Relaxed crystal structures

Ag3CrO4F (P-43m), relaxed in r2SCAN:
{"group": "P-43m", "cell": {"a": 5.033}, "sites": [["Ag", "3c", 0, 0.5, 0.5], ["Cr", "1a", 0, 0, 0], ["O", "4e", 0.1896, 0.1896, 0.1896], ["F", "1b", 0.5, 0.5, 0.5]]}

AgCrOF5 (Cm), relaxed in r2SCAN:
{"group": "Cm", "cell": {"a": 5.159, "b": 8.062, "c": 4.911, "beta": 97.69}, "sites": [["Ag", "2a", 0.5, 0, 0.5], ["Cr", "2a", 0.0243, 0, 0.9791], ["O", "2a", 0.2596, 0, 0.8053], ["F", "2a", 0.7086, 0, 0.1777], ["F", "4b", 0.1488, 0.1503, 0.2342], ["F", "4b", 0.8274, 0.1533, 0.7756]]}

AgF (R-3m), relaxed in r2SCAN:
{"group": "R-3m", "cell": {"a": 3.179, "c": 9.837}, "sites": [["Ag", "3a", 0, 0, 0], ["F", "3b", 0, 0, 0.5]]}

AgF (C2/c), relaxed in r2SCAN:
{"group": "C2/c", "cell": {"a": 10.365, "b": 4.855, "c": 4.896, "beta": 111.98}, "sites": [["Ag", "8f", 0.1109, 0.201, 0.1307], ["F", "8f", 0.1379, 0.3046, 0.6586]]}

AgF (Fm-3m), relaxed in PBE0:
{"group": "Fm-3m", "cell": {"a": 4.992}, "sites": [["Ag", "4a", 0, 0, 0], ["F", "4b", 0.5, 0.5, 0.5]]}
